Relaxed structures: I4/mmm Ba4As2O(101) on R3m Ga3PO7(11-20)

2 cells of Ba4As2O(101) on 3 of Ga3PO7(11-20), with [1-1-1] along [2-201]; the film is strained by +2.7% and −3.0% in the plane and +0.1% along its normal. The learned potential PET-MAD placed the film on the substrate, for up to three pairs of terminations. DFT then relaxed up to 6 Å on each side of the interface, with the rest of the substrate held and the rest of the film rigid, and the same atoms of each slab alone.

The interface (20 As, 40 Ba, 45 Ga, 115 O and 15 P atoms), relaxed in r2SCAN+rVV10:
235
Lattice="-7.1797 6.041 0 -8.0555 -6.041 0 0 0 57.6" pbc="T T F"
O -9.889 -0.449 7.052
O -4.811 -0.449 7.052
O -6.912 5.592 7.052
O -10.605 -3.869 7.372
O -5.527 -3.869 7.372
O -7.628 2.172 7.372
Ga -11.156 0.81 7.528
Ga -6.077 0.81 7.528
Ga -0.999 0.81 7.528
O -7.478 -2.268 7.82
O -9.579 3.773 7.82
O -4.5 3.773 7.82
P -6.623 -3.423 8.382
Ga -13.734 -0.84 8.381
Ga -8.656 -0.84 8.381
Ga -3.578 -0.84 8.381
P -8.724 2.618 8.382
P -3.645 2.618 8.382
O -7.708 -4.534 8.675
O -9.809 1.507 8.675
O -4.731 1.507 8.675
O -12.173 0.136 8.895
O -7.094 0.136 8.895
O -2.016 0.136 8.895
O -11.125 -3.177 9.775
O -6.046 -3.177 9.775
O -8.147 2.864 9.775
O -9.592 -0.974 10.065
O -4.514 -0.974 10.065
O -6.615 5.067 10.065
Ga -10.917 0.369 10.287
Ga -5.839 0.369 10.287
Ga -0.76 0.369 10.287
O -8.68 -4.021 11.146
Ga -9.915 -2.581 11.052
Ga -4.837 -2.581 11.052
O -10.782 2.02 11.146
O -5.703 2.02 11.146
Ga -6.938 3.46 11.052
O -12.058 -0.543 11.414
O -6.979 -0.543 11.414
O -1.901 -0.543 11.414
Ga -7.51 -3.8 12.619
O -10.968 -2.884 12.619
O -5.889 -2.884 12.619
O -8.58 -1.952 12.619
O -3.501 -1.952 12.619
P -12.962 -0.539 12.619
P -7.883 -0.539 12.619
P -2.805 -0.539 12.619
O -14.093 0.465 12.619
O -9.015 0.465 12.619
O -3.936 0.465 12.619
Ga -9.611 2.241 12.619
Ga -4.533 2.241 12.619
O -7.991 3.157 12.619
O -5.603 4.089 12.619
O -12.13 -0.502 13.882
O -7.052 -0.502 13.882
O -1.974 -0.502 13.882
O -8.64 -4.032 14.117
O -10.741 2.01 14.117
O -5.663 2.01 14.117
Ga -9.9 -2.622 14.157
Ga -4.822 -2.622 14.157
Ga -6.923 3.419 14.157
Ga -10.951 0.398 15.026
Ga -5.872 0.398 15.026
Ga -0.794 0.398 15.026
O -9.691 -1.011 15.066
O -4.612 -1.011 15.066
O -6.714 5.03 15.066
O -6.001 -3.523 15.3
O -8.103 2.518 15.3
O -3.024 2.518 15.3
O -7.529 -4.973 16.564
P -6.833 -3.56 16.564
O -7.964 -2.555 16.564
Ga -13.639 -0.78 16.564
Ga -8.561 -0.78 16.564
Ga -3.482 -0.78 16.564
O -12.018 0.136 16.564
O -6.94 0.136 16.564
O -1.861 0.136 16.564
O -9.63 1.068 16.564
O -4.552 1.068 16.564
P -8.934 2.481 16.564
P -3.856 2.481 16.564
O -10.065 3.486 16.564
O -4.987 3.486 16.564
O -6.001 -3.523 17.827
O -8.103 2.518 17.827
O -3.024 2.518 17.827
O -9.691 -1.011 18.062
O -4.612 -1.011 18.062
Ga -10.951 0.398 18.102
Ga -5.872 0.398 18.102
Ga -0.794 0.398 18.102
O -6.714 5.03 18.062
O -8.64 -4.032 19.011
Ga -9.9 -2.622 18.971
Ga -4.822 -2.622 18.971
O -10.741 2.01 19.011
O -5.663 2.01 19.011
Ga -6.923 3.419 18.971
O -12.13 -0.502 19.245
O -7.052 -0.502 19.245
O -1.974 -0.502 19.245
Ga -7.51 -3.8 20.509
O -10.968 -2.884 20.509
O -5.889 -2.884 20.509
O -8.58 -1.952 20.509
O -3.501 -1.952 20.509
P -12.962 -0.539 20.509
P -7.883 -0.539 20.509
P -2.805 -0.539 20.509
O -14.093 0.465 20.509
O -9.015 0.465 20.509
O -3.936 0.465 20.509
Ga -9.611 2.241 20.509
Ga -4.533 2.241 20.509
O -7.991 3.157 20.509
O -5.603 4.089 20.509
O -12.113 -0.485 21.76
O -7.091 -0.498 21.804
O -2.021 -0.483 21.811
O -5.702 1.935 21.93
O -10.8 1.964 21.942
O -8.674 -4.092 21.969
Ga -4.819 -2.579 22.036
Ga -6.879 3.405 22.006
Ga -9.879 -2.683 22.057
O -6.32 -3.243 22.948
Ga -10.856 0.347 22.852
O -6.813 5.032 22.878
O -9.638 -1.099 23.044
O -4.661 -0.925 22.953
Ga -5.973 0.422 22.985
Ga -0.858 0.401 23.012
O -7.949 2.372 23.178
O -10.695 -3.725 23.481
O -4.7 3.7 23.562
O -10.106 3.472 23.919
Ga -13.578 -0.732 24.189
P -8.992 2.515 24.265
P -3.883 2.691 24.313
O -7.479 -4.958 24.359
P -6.754 -3.569 24.36
Ga -3.481 -0.886 24.399
O -11.944 0.102 24.364
O -9.656 1.123 24.411
O -4.697 1.347 24.446
Ga -8.553 -0.812 24.595
O -1.742 -0.194 24.682
O -6.893 0.09 24.661
O -7.886 -2.608 24.896
O -5.613 -3.536 25.324
O -8.384 2.875 25.632
O -11.579 -2.945 25.732
O -6.157 4.708 25.765
Ga -11.021 0.452 25.929
O -4.373 -0.858 25.963
Ga -5.476 0.611 26.047
Ga -7.947 4.709 26.087
O -9.511 -0.68 26.165
Ba -9.496 -4.113 26.588
Ba -6.193 -2.169 27.299
Ba -12.83 -1.894 27.824
Ba -8.589 1.272 27.916
As -11.816 1.215 28.041
As -8.201 4.996 28.382
As -5.417 0.97 28.45
As -8.824 -2.452 29.455
Ba -3.39 -2.141 30.181
Ba -7.315 -5.17 30.257
O -9.091 1.872 30.61
Ba -10.68 -0.161 30.728
O -12.76 -1.666 30.78
Ba -6.804 2.951 30.762
Ba -3.064 2.219 31.445
Ba -7.213 -1.086 31.897
As -5.405 -3.638 32.598
As -1.377 -0.618 32.598
Ba -13.257 -0.959 33.28
Ba -9.229 2.062 33.28
As -9.901 -1.3 33.962
As -5.873 1.721 33.962
Ba -8.183 -3.96 34.878
Ba -4.155 -0.94 34.878
O -13.675 -0.34 35.743
Ba -11.662 1.167 35.742
O -9.647 2.681 35.743
Ba -7.634 4.188 35.742
Ba -7.966 0.253 36.609
Ba -3.939 3.274 36.609
As -6.247 -2.407 37.523
As -2.219 0.613 37.523
Ba -14.099 0.272 38.206
Ba -10.071 3.293 38.206
As -10.743 -0.069 38.887
As -6.715 2.952 38.887
Ba -9.025 -2.729 39.803
Ba -4.997 0.291 39.803
O -7.337 -5.15 40.668
Ba -5.324 -3.643 40.667
O -3.309 -2.129 40.668
Ba -1.296 -0.623 40.667
Ba -12.836 -1.536 41.535
Ba -8.809 1.484 41.535
As -7.089 -1.176 42.448
As -3.061 1.844 42.448
Ba -7.761 -4.538 43.131
Ba -3.734 -1.518 43.131
As -11.585 1.162 43.812
As -7.557 4.183 43.812
Ba -9.867 -1.498 44.728
Ba -5.839 1.522 44.728
O -8.179 -3.919 45.594
Ba -6.166 -2.412 45.592
O -4.152 -0.899 45.594
Ba -2.139 0.608 45.592
Ba -13.687 -0.348 46.396
Ba -9.659 2.672 46.396
As -7.884 -0.002 47.428
As -3.856 3.019 47.428
Ba -8.418 -3.568 48.155
Ba -4.391 -0.548 48.155
As -5.175 -3.734 48.526
As -1.147 -0.714 48.526
Ba -10.6 -0.531 49.283
Ba -6.572 2.489 49.283
O -9.264 -2.37 50.346
O -5.236 0.65 50.346
Ba -6.819 -1.468 50.553
Ba -2.791 1.553 50.553

The strained slab of I4/mmm Ba4As2O(101) alone (20 As, 40 Ba and 10 O atoms), relaxed in r2SCAN+rVV10:
70
Lattice="-7.1797 6.041 0 -8.0555 -6.041 0 0 0 38.4" pbc="T T F"
Ba -9.847 0.593 7.639
Ba -5.819 3.613 7.638
Ba -7.605 -2.883 8.279
Ba -3.574 0.134 8.276
As -4.341 -3.015 8.365
As -0.312 0.007 8.365
As -11.081 -2.022 9.289
As -7.052 0.998 9.287
Ba -12.937 0.644 10.44
Ba -8.91 3.663 10.44
O -7.339 -3.171 10.837
O -3.306 -0.158 10.834
Ba -9.535 -4.436 11.027
Ba -5.506 -1.413 11.026
Ba -9.098 -0.544 11.904
Ba -5.072 2.482 11.905
As -10.848 2.084 12.856
As -6.82 5.104 12.856
Ba -7.024 -3.616 13.539
Ba -2.996 -0.596 13.539
As -10.379 -3.275 14.22
As -6.352 -0.255 14.22
Ba -12.098 -0.615 15.136
Ba -8.07 2.406 15.136
O -6.606 -4.235 16.001
Ba -4.591 -2.721 16
O -2.578 -1.215 16.001
Ba -0.563 0.299 16
Ba -8.286 -1.808 16.867
Ba -4.259 1.213 16.867
As -10.006 0.853 17.781
As -5.978 3.874 17.781
Ba -13.361 1.194 18.464
Ba -9.333 4.215 18.464
As -9.537 -4.506 19.145
As -5.51 -1.486 19.145
Ba -11.256 -1.846 20.061
Ba -7.228 1.175 20.061
O -12.943 0.575 20.927
Ba -10.929 2.089 20.925
O -8.915 3.595 20.927
Ba -6.901 5.109 20.925
Ba -7.444 -3.038 21.793
Ba -3.416 -0.018 21.793
As -9.164 -0.378 22.706
As -5.136 2.643 22.706
Ba -12.519 -0.037 23.389
Ba -8.491 2.984 23.389
As -4.668 -2.716 24.07
As -0.64 0.304 24.07
Ba -10.414 -3.076 24.986
Ba -6.386 -0.056 24.986
O -12.101 -0.656 25.852
Ba -10.086 0.858 25.85
O -8.073 2.365 25.852
Ba -6.059 3.878 25.85
Ba -6.594 -4.226 26.654
Ba -2.566 -1.206 26.654
As -8.369 -1.552 27.686
As -4.341 1.468 27.686
Ba -11.862 -1.006 28.414
Ba -7.834 2.014 28.414
As -11.078 2.18 28.785
As -7.05 5.201 28.785
Ba -9.681 -4.044 29.541
Ba -5.653 -1.023 29.541
O -11.016 -2.204 30.604
O -6.989 0.816 30.604
Ba -9.434 -0.086 30.811
Ba -5.406 2.934 30.811

The interface (20 As, 40 Ba, 45 Ga, 115 O and 15 P atoms), relaxed in r2SCAN+rVV10:
235
Lattice="-7.1797 6.041 0 -8.0555 -6.041 0 0 0 57.6" pbc="T T F"
O -9.192 -0.883 6.932
O -4.114 -0.883 6.932
O -6.215 5.158 6.932
O -6.218 -3.358 7.277
Ga -9.787 -2.437 7.338
Ga -4.708 -2.437 7.338
O -8.319 2.683 7.277
O -3.241 2.683 7.277
Ga -6.81 3.604 7.338
O -8.33 -2.74 8.526
O -10.431 3.301 8.526
O -5.353 3.301 8.526
P -7.002 -3.528 8.627
Ga -13.554 -0.499 8.628
Ga -8.475 -0.499 8.628
Ga -3.397 -0.499 8.628
P -9.103 2.513 8.627
P -4.025 2.513 8.627
O -11.92 0.133 8.654
O -6.841 0.133 8.654
O -1.763 0.133 8.654
O -7.435 -4.962 8.754
O -9.536 1.079 8.754
O -4.458 1.079 8.754
O -11.225 -3.065 9.769
O -6.146 -3.065 9.769
O -8.248 2.976 9.769
O -9.595 -0.989 10.119
O -4.516 -0.989 10.119
Ga -10.937 0.363 10.143
Ga -5.859 0.363 10.143
Ga -0.781 0.363 10.143
O -6.618 5.052 10.119
O -8.673 -4.024 11.077
Ga -9.881 -2.57 11.054
Ga -4.802 -2.57 11.054
O -10.774 2.017 11.077
O -5.696 2.017 11.077
Ga -6.903 3.471 11.054
O -12.089 -0.51 11.35
O -7.01 -0.51 11.35
O -1.932 -0.51 11.35
Ga -7.51 -3.8 12.579
O -10.968 -2.884 12.579
O -5.889 -2.884 12.579
O -8.58 -1.952 12.579
O -3.501 -1.952 12.579
P -12.962 -0.539 12.579
P -7.883 -0.539 12.579
P -2.805 -0.539 12.579
O -14.093 0.465 12.579
O -9.015 0.465 12.579
O -3.936 0.465 12.579
Ga -9.611 2.241 12.579
Ga -4.533 2.241 12.579
O -7.991 3.157 12.579
O -5.603 4.089 12.579
O -12.13 -0.502 13.842
O -7.052 -0.502 13.842
O -1.974 -0.502 13.842
O -8.64 -4.032 14.077
Ga -9.9 -2.622 14.117
Ga -4.822 -2.622 14.117
O -10.741 2.01 14.077
O -5.663 2.01 14.077
Ga -6.923 3.419 14.117
O -9.691 -1.011 15.026
O -4.612 -1.011 15.026
Ga -10.951 0.398 14.986
Ga -5.872 0.398 14.986
Ga -0.794 0.398 14.986
O -6.714 5.03 15.026
O -6.001 -3.523 15.261
O -8.103 2.518 15.261
O -3.024 2.518 15.261
O -7.529 -4.973 16.524
P -6.833 -3.56 16.524
O -7.964 -2.555 16.524
Ga -13.639 -0.78 16.524
Ga -8.561 -0.78 16.524
Ga -3.482 -0.78 16.524
O -12.018 0.136 16.524
O -6.94 0.136 16.524
O -1.861 0.136 16.524
O -9.63 1.068 16.524
O -4.552 1.068 16.524
P -8.934 2.481 16.524
P -3.856 2.481 16.524
O -10.065 3.486 16.524
O -4.987 3.486 16.524
O -6.001 -3.523 17.787
O -8.103 2.518 17.787
O -3.024 2.518 17.787
O -9.691 -1.011 18.022
O -4.612 -1.011 18.022
O -6.714 5.03 18.022
Ga -10.951 0.398 18.062
Ga -5.872 0.398 18.062
Ga -0.794 0.398 18.062
Ga -9.9 -2.622 18.931
Ga -4.822 -2.622 18.931
Ga -6.923 3.419 18.931
O -8.64 -4.032 18.971
O -10.741 2.01 18.971
O -5.663 2.01 18.971
O -12.13 -0.502 19.205
O -7.052 -0.502 19.205
O -1.974 -0.502 19.205
Ga -7.51 -3.8 20.469
O -10.968 -2.884 20.469
O -5.889 -2.884 20.469
O -8.58 -1.952 20.469
O -3.501 -1.952 20.469
P -12.962 -0.539 20.469
P -7.883 -0.539 20.469
P -2.805 -0.539 20.469
O -14.093 0.465 20.469
O -9.015 0.465 20.469
O -3.936 0.465 20.469
Ga -9.611 2.241 20.469
Ga -4.533 2.241 20.469
O -7.991 3.157 20.469
O -5.603 4.089 20.469
O -12.115 -0.479 21.72
O -7.028 -0.516 21.711
O -1.947 -0.519 21.716
O -8.694 -4.059 21.954
Ga -9.882 -2.582 21.983
Ga -4.784 -2.596 21.963
O -10.721 2.024 22.008
O -5.695 2.022 21.98
Ga -6.959 3.42 22.033
O -4.624 -1.002 22.908
O -9.671 -0.946 22.884
Ga -10.995 0.414 22.94
Ga -5.904 0.412 22.889
Ga -0.776 0.357 22.923
O -6.083 -3.438 23.003
O -6.66 4.978 22.999
O -11.253 -3.169 23.121
O -8.234 2.689 23.22
P -6.85 -3.591 24.28
O -8.147 -2.734 24.324
Ga -8.556 -0.68 24.329
Ga -3.541 -0.563 24.332
O -7.443 -5.004 24.355
O -6.917 0.057 24.351
O -1.857 0.056 24.37
O -4.485 1.162 24.365
Ga -13.584 -0.612 24.45
O -11.943 0.139 24.462
P -3.756 2.512 24.465
O -9.496 1.076 24.636
P -8.901 2.507 24.572
O -10.211 3.411 24.659
O -4.903 3.489 24.911
O -6.035 -3.25 25.527
O -10.799 -3.523 25.606
O -8.024 2.799 25.777
Ga -9.049 -2.99 26.074
Ga -4.379 -2.627 26.088
O -8.968 -1.168 26.087
O -4.24 -0.81 26.081
O -14.096 -0.742 26.277
Ba -6.579 0.597 26.777
Ga -5.253 3.769 26.819
Ba -1.541 -0.62 26.858
Ba -10.697 0.322 27.173
O -8.597 -4.168 27.31
O -11.215 2.717 27.658
Ba -14.092 0.454 28.755
As -4.692 3.111 28.893
Ba -4.673 -1.506 29.531
As -8.345 0.013 29.451
Ba -9.329 -3.105 29.627
As -1.575 -0.511 30.359
As -5.865 -3.931 31.077
Ba -7.463 2.665 31.149
Ba -11.074 -0.355 31.764
O -9.786 -2.675 32.114
O -5.165 -0.334 32.237
Ba -3.569 1.539 32.175
Ba -7.453 -1.349 32.283
Ba -7.866 -5.345 33.176
Ba -3.838 -2.324 33.176
As -9.298 1.056 34.09
As -5.27 4.077 34.09
Ba -9.971 -2.305 34.773
Ba -5.943 0.715 34.773
As -6.615 -2.646 35.454
As -2.587 0.374 35.454
Ba -12.076 0.734 36.37
Ba -8.048 3.755 36.37
O -10.389 -1.686 37.235
Ba -8.376 -0.18 37.234
O -6.361 1.334 37.235
Ba -4.348 2.841 37.234
Ba -8.708 -4.114 38.102
Ba -4.68 -1.093 38.102
As -14.168 -0.734 39.015
As -10.14 2.287 39.015
Ba -10.813 -1.074 39.698
Ba -6.785 1.946 39.698
As -7.457 -1.415 40.379
As -3.429 1.605 40.379
Ba -5.738 -4.076 41.295
Ba -1.711 -1.055 41.295
O -11.231 -0.455 42.16
Ba -9.218 1.051 42.159
O -7.203 2.565 42.16
Ba -5.19 4.072 42.159
Ba -9.55 -2.883 43.027
Ba -5.522 0.138 43.027
As -7.83 -5.544 43.94
As -3.802 -2.523 43.94
Ba -11.655 0.156 44.623
Ba -7.627 3.177 44.623
As -8.299 -0.185 45.304
As -4.271 2.836 45.304
Ba -6.503 -2.925 46.327
Ba -2.475 0.095 46.327
Ba -14.086 -0.744 47.054
Ba -10.058 2.276 47.054
O -12.236 0.998 47.245
O -8.208 4.018 47.245
Ba -10.303 -1.779 47.732
Ba -6.275 1.242 47.732
As -8.582 -4.331 48.989
As -4.554 -1.311 48.989
As -8.98 0.776 49.69
As -4.953 3.796 49.69
Ba -12.299 1.012 49.819
Ba -8.272 4.032 49.819
Ba -7.378 -1.637 50.645
Ba -3.35 1.384 50.645

The strained slab of I4/mmm Ba4As2O(101) alone (20 As, 40 Ba and 10 O atoms), relaxed in r2SCAN+rVV10:
70
Lattice="-7.1797 6.041 0 -8.0555 -6.041 0 0 0 38.4" pbc="T T F"
Ba -6.965 -2.278 7.577
Ba -2.934 0.741 7.577
O -8.556 -4.411 7.729
O -4.531 -1.391 7.73
Ba -14.372 -0.203 8.79
Ba -10.347 2.818 8.79
As -8.601 -0.018 9.636
As -4.572 3.002 9.634
Ba -9.346 -3.25 9.99
Ba -5.319 -0.229 9.988
As -5.894 -3.75 10.597
As -1.866 -0.73 10.595
Ba -11.349 -0.291 11.663
Ba -7.322 2.729 11.661
O -9.417 -3.161 12.584
Ba -7.617 -1.348 12.557
O -5.389 -0.14 12.584
Ba -3.59 1.673 12.557
Ba -7.964 -5.26 13.376
Ba -3.936 -2.24 13.376
As -9.396 1.141 14.289
As -5.368 4.161 14.289
Ba -10.069 -2.221 14.972
Ba -6.041 0.8 14.972
As -6.713 -2.562 15.653
As -2.685 0.459 15.653
Ba -12.174 0.819 16.569
Ba -8.146 3.839 16.569
O -10.487 -1.602 17.435
Ba -8.474 -0.095 17.433
O -6.459 1.419 17.435
Ba -4.446 2.926 17.433
Ba -8.806 -4.029 18.301
Ba -4.778 -1.009 18.301
As -14.266 -0.649 19.214
As -10.238 2.372 19.214
Ba -10.911 -0.99 19.897
Ba -6.883 2.031 19.897
As -7.555 -1.331 20.578
As -3.527 1.69 20.578
Ba -5.836 -3.991 21.495
Ba -1.809 -0.971 21.495
O -11.329 -0.371 22.36
Ba -9.316 1.136 22.359
O -7.301 2.65 22.36
Ba -5.288 4.157 22.359
Ba -9.648 -2.798 23.226
Ba -5.62 0.222 23.226
As -7.928 -5.459 24.14
As -3.9 -2.439 24.14
Ba -11.753 0.241 24.822
Ba -7.725 3.262 24.822
As -8.397 -0.1 25.503
As -4.369 2.921 25.503
Ba -6.601 -2.841 26.527
Ba -2.573 0.18 26.527
Ba -14.184 -0.66 27.253
Ba -10.157 2.361 27.253
O -12.334 1.082 27.444
O -8.306 4.103 27.444
Ba -10.401 -1.694 27.932
Ba -6.373 1.326 27.932
As -8.68 -4.247 29.188
As -4.652 -1.226 29.188
As -9.079 0.86 29.89
As -5.051 3.881 29.89
Ba -12.397 1.096 30.018
Ba -8.37 4.117 30.018
Ba -7.476 -1.552 30.844
Ba -3.448 1.468 30.844

The interface (20 As, 40 Ba, 45 Ga, 115 O and 15 P atoms), relaxed in r2SCAN+rVV10:
235
Lattice="-7.1797 6.041 0 -8.0555 -6.041 0 0 0 57.6" pbc="T T F"
O -9.192 -0.883 6.988
O -4.114 -0.883 6.988
O -6.215 5.158 6.988
O -6.218 -3.358 7.333
O -8.319 2.683 7.333
O -3.241 2.683 7.333
Ga -9.787 -2.437 7.393
Ga -4.708 -2.437 7.393
Ga -6.81 3.604 7.393
O -8.33 -2.74 8.582
O -10.431 3.301 8.582
O -5.353 3.301 8.582
P -7.002 -3.528 8.683
Ga -13.554 -0.499 8.684
Ga -8.475 -0.499 8.684
Ga -3.397 -0.499 8.684
O -11.92 0.133 8.709
O -6.841 0.133 8.709
O -1.763 0.133 8.709
P -9.103 2.513 8.683
P -4.025 2.513 8.683
O -7.435 -4.962 8.809
O -9.536 1.079 8.809
O -4.458 1.079 8.809
O -11.225 -3.065 9.825
O -6.146 -3.065 9.825
O -8.248 2.976 9.825
O -9.595 -0.989 10.175
O -4.516 -0.989 10.175
Ga -10.937 0.363 10.199
Ga -5.859 0.363 10.199
Ga -0.781 0.363 10.199
O -6.618 5.052 10.175
O -8.673 -4.024 11.133
Ga -9.881 -2.57 11.11
Ga -4.802 -2.57 11.11
O -10.774 2.017 11.133
O -5.696 2.017 11.133
Ga -6.903 3.471 11.11
O -12.089 -0.51 11.405
O -7.01 -0.51 11.405
O -1.932 -0.51 11.405
Ga -7.51 -3.8 12.634
O -10.968 -2.884 12.634
O -5.889 -2.884 12.634
O -8.58 -1.952 12.634
O -3.501 -1.952 12.634
P -12.962 -0.539 12.634
P -7.883 -0.539 12.634
P -2.805 -0.539 12.634
O -14.093 0.465 12.634
O -9.015 0.465 12.634
O -3.936 0.465 12.634
Ga -9.611 2.241 12.634
Ga -4.533 2.241 12.634
O -7.991 3.157 12.634
O -5.603 4.089 12.634
O -12.13 -0.502 13.898
O -7.052 -0.502 13.898
O -1.974 -0.502 13.898
O -8.64 -4.032 14.133
O -10.741 2.01 14.133
O -5.663 2.01 14.133
Ga -9.9 -2.622 14.172
Ga -4.822 -2.622 14.172
Ga -6.923 3.419 14.172
Ga -10.951 0.398 15.041
Ga -5.872 0.398 15.041
Ga -0.794 0.398 15.041
O -9.691 -1.011 15.081
O -4.612 -1.011 15.081
O -6.714 5.03 15.081
O -6.001 -3.523 15.316
O -8.103 2.518 15.316
O -3.024 2.518 15.316
O -7.529 -4.973 16.579
P -6.833 -3.56 16.579
O -7.964 -2.555 16.579
Ga -13.639 -0.78 16.579
Ga -8.561 -0.78 16.579
Ga -3.482 -0.78 16.579
O -12.018 0.136 16.579
O -6.94 0.136 16.579
O -1.861 0.136 16.579
O -9.63 1.068 16.579
O -4.552 1.068 16.579
P -8.934 2.481 16.579
P -3.856 2.481 16.579
O -10.065 3.486 16.579
O -4.987 3.486 16.579
O -6.001 -3.523 17.843
O -8.103 2.518 17.843
O -3.024 2.518 17.843
O -9.691 -1.011 18.077
O -4.612 -1.011 18.077
Ga -10.951 0.398 18.117
Ga -5.872 0.398 18.117
Ga -0.794 0.398 18.117
O -6.714 5.03 18.077
O -8.64 -4.032 19.026
Ga -9.9 -2.622 18.986
Ga -4.822 -2.622 18.986
O -10.741 2.01 19.026
O -5.663 2.01 19.026
Ga -6.923 3.419 18.986
O -12.13 -0.502 19.261
O -7.052 -0.502 19.261
O -1.974 -0.502 19.261
Ga -7.51 -3.8 20.524
O -10.968 -2.884 20.524
O -5.889 -2.884 20.524
O -8.58 -1.952 20.524
O -3.501 -1.952 20.524
P -12.962 -0.539 20.524
P -7.883 -0.539 20.524
P -2.805 -0.539 20.524
O -14.093 0.465 20.524
O -9.015 0.465 20.524
O -3.936 0.465 20.524
Ga -9.611 2.241 20.524
Ga -4.533 2.241 20.524
O -7.991 3.157 20.524
O -5.603 4.089 20.524
O -12.094 -0.508 21.762
O -7.057 -0.504 21.793
O -2.006 -0.486 21.815
O -8.623 -4.026 21.995
Ga -9.847 -2.579 22.038
Ga -4.803 -2.592 22.042
O -10.707 2.039 22.024
O -5.724 1.976 22.023
Ga -6.958 3.392 22.067
Ga -10.939 0.432 22.941
Ga -0.801 0.427 22.921
O -6.729 5.055 22.866
O -9.682 -0.993 22.983
O -4.684 -1.005 23.003
O -5.98 -3.584 23.085
Ga -5.989 0.398 23.073
O -8.207 2.758 23.348
O -10.632 -3.533 23.462
Ga -13.546 -0.823 24.211
O -4.833 3.461 24.168
O -12.056 0.137 24.342
O -4.426 1.108 24.335
O -7.517 -4.88 24.435
P -6.71 -3.529 24.403
Ga -3.517 -0.616 24.422
P -3.714 2.475 24.447
O -7.725 -2.42 24.524
Ga -8.634 -0.703 24.515
O -1.733 -0.055 24.523
O -9.671 1.065 24.502
O -10.378 3.406 24.545
O -7.035 0.248 24.601
P -9.075 2.498 24.562
O -5.76 -3.458 25.624
Ga -0.427 0.241 25.906
O -3.277 2.592 25.925
O -8.458 2.76 25.905
O -6.259 5.019 25.898
O -4.325 -0.816 26.095
O -9.39 -1.19 26.212
Ga -4.064 -2.617 26.312
Ba -6.141 2.477 26.542
Ba -11.57 0.196 26.746
Ga -10.036 -2.687 27.227
Ba -6.951 -1.436 27.18
As -8.486 -4.522 27.837
Ba -3.547 0.386 28.331
As -11.154 2.909 28.54
As -11.337 -2.05 29.187
As -6.715 1.019 29.483
Ba -12.921 0.833 30.336
Ba -8.616 3.653 30.388
O -2.91 -0.185 30.781
Ba -9.391 -4.168 30.945
O -7.118 -3.14 31.009
Ba -5.267 -1.395 31.027
Ba -8.857 -0.402 31.645
Ba -4.928 2.541 31.863
As -10.616 2.161 32.78
As -6.588 5.182 32.78
Ba -6.791 -3.539 33.463
Ba -2.763 -0.518 33.463
As -10.147 -3.198 34.144
As -6.119 -0.178 34.144
Ba -11.865 -0.538 35.06
Ba -7.838 2.483 35.06
Ba -8.386 -5.665 35.924
O -6.373 -4.158 35.926
Ba -4.359 -2.644 35.924
O -2.345 -1.137 35.926
Ba -8.054 -1.73 36.792
Ba -4.026 1.29 36.792
As -9.774 0.93 37.705
As -5.746 3.951 37.705
Ba -13.129 1.271 38.388
Ba -9.101 4.292 38.388
As -9.305 -4.429 39.069
As -5.277 -1.408 39.069
Ba -11.023 -1.769 39.986
Ba -6.996 1.252 39.986
Ba -10.696 2.166 40.85
Ba -6.668 5.186 40.85
O -12.711 0.652 40.851
O -8.683 3.673 40.851
Ba -7.212 -2.961 41.717
Ba -3.184 0.059 41.717
As -8.932 -0.301 42.631
As -4.904 2.72 42.631
Ba -12.287 0.04 43.313
Ba -8.259 3.061 43.313
As -8.463 -5.66 43.995
As -4.435 -2.639 43.995
Ba -10.181 -2.999 44.911
Ba -6.154 0.021 44.911
O -11.869 -0.579 45.776
Ba -9.854 0.935 45.775
O -7.841 2.442 45.776
Ba -5.826 3.955 45.775
Ba -6.361 -4.149 46.578
Ba -2.334 -1.129 46.578
As -8.136 -1.475 47.611
As -4.108 1.545 47.611
Ba -11.63 -0.929 48.338
Ba -7.602 2.091 48.338
As -10.845 2.257 48.709
As -6.818 5.278 48.709
Ba -9.448 -3.967 49.466
Ba -5.421 -0.946 49.466
O -10.784 -2.127 50.528
O -6.756 0.893 50.528
Ba -9.202 -0.009 50.736
Ba -5.174 3.011 50.736
